Relaxed structures: Ir(001) on Nb2O5(111) (B-type pentoxide structure)

The metal film is strained to fit the substrate, and the learned potential PET-MAD placed it. DFT then relaxed the substrate's upper half and the film's two nearest planes, with the rest of the film rigid.

The substrate's slab alone (24 Nb and 60 O atoms), relaxed in r2SCAN+rVV10:
84
Lattice="-0.386 7.3714 0 -13.6707 0 0 0 0 28.1742" pbc="T T F"
O -11.094 1.034 5.5
O -4.258 1.034 5.5
O -13.673 7.089 5.932
O -6.838 7.089 5.932
O -11.265 4.895 5.97
O -4.43 4.895 5.97
O -13.104 2.934 6.226
O -6.268 2.934 6.226
Nb -11.212 2.632 6.434
Nb -4.377 2.632 6.434
O -9.224 2.813 6.386
O -2.388 2.813 6.386
Nb -11.564 6.618 6.453
Nb -4.729 6.618 6.453
O -9.759 7.046 7.075
O -2.923 7.046 7.075
O -7.912 5.018 7.196
O -1.076 5.018 7.196
Nb -7.738 3.211 7.415
Nb -0.902 3.211 7.415
Nb -7.863 6.946 7.417
Nb -1.027 6.946 7.417
O -12.56 6.429 7.998
O -5.725 6.429 7.998
O -11.34 2.026 8.12
O -4.505 2.026 8.12
O -7.093 1.318 8.31
O -0.257 1.318 8.31
O -13.131 3.811 9.027
O -6.296 3.811 9.027
O -8.887 3.158 9.089
O -2.051 3.158 9.089
O -7.928 6.174 9.511
O -1.093 6.174 9.511
Nb -12.725 5.501 9.843
O -10.812 5.498 9.834
Nb -5.89 5.501 9.843
O -3.977 5.498 9.834
Nb -12.562 1.869 9.9
Nb -5.727 1.869 9.9
O -12.221 0.139 10.266
O -5.386 0.139 10.266
O -9.345 0.739 10.394
O -2.51 0.739 10.394
O -11.131 2.739 10.818
O -4.295 2.74 10.818
Nb -9.204 2.766 10.797
Nb -2.369 2.767 10.798
Nb -9.362 6.38 10.761
Nb -2.527 6.381 10.761
O -7.217 2.144 11.059
O -0.382 2.145 11.059
O -13.119 5.083 11.577
O -6.283 5.083 11.578
O -8.844 4.434 11.658
O -2.012 4.436 11.66
O -8.089 6.905 12.324
O -1.253 6.906 12.324
O -10.682 6.202 12.493
O -3.847 6.215 12.495
O -9.288 1.833 12.814
O -2.449 1.836 12.811
O -12.169 1.315 13.06
O -5.334 1.313 13.058
Nb -7.297 1.259 13.24
Nb -0.462 1.261 13.239
Nb -7.41 5.025 13.269
Nb -0.575 5.026 13.27
O -7.221 3.244 13.586
O -0.378 3.247 13.584
Nb -10.704 1.808 14.02
Nb -3.866 1.8 14.02
Nb -10.8 5.743 14.194
Nb -3.964 5.746 14.194
O -12.791 5.637 14.263
O -5.952 5.626 14.263
O -8.94 5.364 14.414
O -2.108 5.358 14.413
O -10.929 3.567 14.531
O -4.093 3.553 14.533
O -7.505 0.807 14.877
O -0.686 0.817 14.876
O -10.455 0.165 14.999
O -3.622 0.162 15.005

The strained film alone (56 Ir atoms), relaxed in r2SCAN+rVV10:
56
Lattice="-0.386 7.3714 0 -13.6707 0 0 0 0 28.1742" pbc="T T F"
Ir -10.955 4.456 16.271
Ir -0.082 0.366 16.544
Ir -11.908 2.206 16.59
Ir -3.86 3.627 16.602
Ir -2.258 5.607 16.559
Ir -1.164 2.993 16.84
Ir -13.288 5.28 16.76
Ir -11.22 7.191 16.825
Ir -6.814 0.311 16.904
Ir -2.722 0.798 16.861
Ir -9.001 1.991 16.894
Ir -6.869 4.022 16.901
Ir -8.921 5.7 16.865
Ir -4.987 6.05 16.871
Ir -8.712 0.123 18.744
Ir -4.847 0.655 18.654
Ir -6.91 2.159 18.705
Ir -12.827 3.244 18.745
Ir -8.857 3.828 18.72
Ir -10.974 5.297 18.737
Ir -0.976 1.153 18.796
Ir -10.788 1.645 18.793
Ir -3.026 2.698 18.777
Ir -5.08 4.241 18.778
Ir -1.176 4.835 18.784
Ir -7.056 5.886 18.755
Ir -3.241 6.406 18.811
Ir -12.989 6.934 18.78
Ir -6.8 0.348 20.675
Ir -2.921 0.874 20.675
Ir -12.714 1.401 20.675
Ir -8.836 1.927 20.675
Ir -4.957 2.454 20.675
Ir -1.079 2.98 20.675
Ir -10.871 3.507 20.675
Ir -6.993 4.033 20.675
Ir -3.114 4.56 20.675
Ir -12.907 5.086 20.675
Ir -9.028 5.613 20.675
Ir -5.15 6.139 20.675
Ir -1.272 6.666 20.675
Ir -11.064 7.192 20.675
Ir -8.739 0.084 22.592
Ir -4.861 0.611 22.592
Ir -0.982 1.138 22.592
Ir -10.775 1.664 22.592
Ir -6.896 2.191 22.592
Ir -3.018 2.717 22.592
Ir -12.81 3.244 22.592
Ir -8.932 3.77 22.592
Ir -5.054 4.297 22.592
Ir -1.175 4.823 22.592
Ir -10.968 5.35 22.592
Ir -7.089 5.876 22.592
Ir -3.211 6.403 22.592
Ir -13.003 6.929 22.592

The substrate's slab alone (24 Nb and 60 O atoms), relaxed in r2SCAN+rVV10:
84
Lattice="-0.386 7.3714 0 -13.6707 0 0 0 0 28.1742" pbc="T T F"
O -11.094 1.034 5.5
O -4.258 1.034 5.5
O -13.673 7.089 5.932
O -6.838 7.089 5.932
O -11.265 4.895 5.97
O -4.43 4.895 5.97
O -13.104 2.934 6.226
O -6.268 2.934 6.226
Nb -11.212 2.632 6.434
Nb -4.377 2.632 6.434
O -9.224 2.813 6.386
O -2.388 2.813 6.386
Nb -11.564 6.618 6.453
Nb -4.729 6.618 6.453
O -9.759 7.046 7.075
O -2.923 7.046 7.075
O -7.912 5.018 7.196
O -1.076 5.018 7.196
Nb -7.738 3.211 7.415
Nb -0.902 3.211 7.415
Nb -7.863 6.946 7.417
Nb -1.027 6.946 7.417
O -12.56 6.429 7.998
O -5.725 6.429 7.998
O -11.34 2.026 8.12
O -4.505 2.026 8.12
O -7.093 1.318 8.31
O -0.257 1.318 8.31
O -13.131 3.811 9.027
O -6.296 3.811 9.027
O -8.887 3.158 9.089
O -2.051 3.158 9.089
O -7.928 6.174 9.511
O -1.093 6.174 9.511
Nb -12.725 5.501 9.843
O -10.812 5.498 9.834
Nb -5.89 5.501 9.843
O -3.977 5.498 9.834
Nb -12.562 1.869 9.9
Nb -5.727 1.869 9.9
O -12.221 0.139 10.266
O -5.386 0.139 10.266
O -9.345 0.739 10.394
O -2.51 0.739 10.394
O -11.163 2.763 10.799
Nb -9.237 2.789 10.805
O -4.327 2.763 10.799
Nb -2.402 2.789 10.805
Nb -9.369 6.391 10.778
Nb -2.534 6.391 10.778
O -7.203 2.093 11.146
O -0.367 2.093 11.146
O -8.827 4.451 11.64
O -1.991 4.451 11.64
O -13.073 5.1 11.578
O -6.238 5.1 11.578
O -8.023 6.942 12.351
O -1.188 6.942 12.351
O -10.613 6.23 12.551
O -3.778 6.23 12.551
O -9.406 1.844 12.651
O -2.571 1.844 12.651
Nb -7.257 1.336 13.233
Nb -0.422 1.336 13.233
Nb -7.364 5.069 13.257
Nb -0.529 5.069 13.257
O -7.204 3.256 13.471
O -0.369 3.256 13.471
O -12.202 1.226 13.579
O -5.367 1.226 13.579
Nb -10.392 1.651 14.198
Nb -3.556 1.651 14.198
Nb -10.731 5.636 14.238
Nb -3.896 5.636 14.238
O -12.727 5.466 14.293
O -5.891 5.466 14.293
O -8.841 5.342 14.444
O -2.006 5.342 14.444
O -8.284 1.184 14.714
O -1.448 1.184 14.714
O -10.689 3.377 14.685
O -3.853 3.377 14.685
O -10.857 7.244 15.16
O -4.021 7.244 15.16

The strained film alone (56 Ir atoms), relaxed in r2SCAN+rVV10:
56
Lattice="-0.386 7.3714 0 -13.6707 0 0 0 0 28.1742" pbc="T T F"
Ir -9.56 0.219 17.391
Ir -5.682 0.745 17.391
Ir -1.803 1.272 17.391
Ir -11.596 1.798 17.391
Ir -7.717 2.325 17.391
Ir -3.839 2.851 17.391
Ir -13.631 3.378 17.391
Ir -9.753 3.905 17.391
Ir -5.875 4.431 17.391
Ir -1.996 4.957 17.391
Ir -11.789 5.484 17.391
Ir -7.91 6.011 17.391
Ir -4.032 6.537 17.391
Ir -13.824 7.064 17.391
Ir -7.62 0.482 19.239
Ir -3.742 1.009 19.239
Ir -13.534 1.535 19.239
Ir -9.656 2.062 19.239
Ir -5.777 2.588 19.239
Ir -1.899 3.115 19.239
Ir -11.691 3.642 19.239
Ir -7.813 4.168 19.239
Ir -3.935 4.695 19.239
Ir -13.727 5.221 19.239
Ir -9.849 5.748 19.239
Ir -5.97 6.274 19.239
Ir -2.092 6.801 19.239
Ir -11.884 7.327 19.239
Ir -9.559 0.22 21.192
Ir -5.68 0.746 21.192
Ir -1.802 1.273 21.192
Ir -11.594 1.799 21.192
Ir -7.716 2.326 21.192
Ir -3.838 2.852 21.192
Ir -13.63 3.379 21.192
Ir -9.752 3.905 21.192
Ir -5.873 4.432 21.192
Ir -1.995 4.958 21.192
Ir -11.787 5.485 21.192
Ir -7.909 6.011 21.192
Ir -4.03 6.538 21.192
Ir -13.823 7.065 21.192
Ir -7.619 0.483 23.11
Ir -3.741 1.01 23.11
Ir -13.533 1.536 23.11
Ir -9.655 2.063 23.11
Ir -5.777 2.589 23.11
Ir -1.898 3.116 23.11
Ir -11.691 3.642 23.11
Ir -7.812 4.169 23.11
Ir -3.934 4.695 23.11
Ir -13.726 5.222 23.11
Ir -9.848 5.748 23.11
Ir -5.97 6.275 23.11
Ir -2.091 6.801 23.11
Ir -11.884 7.328 23.11
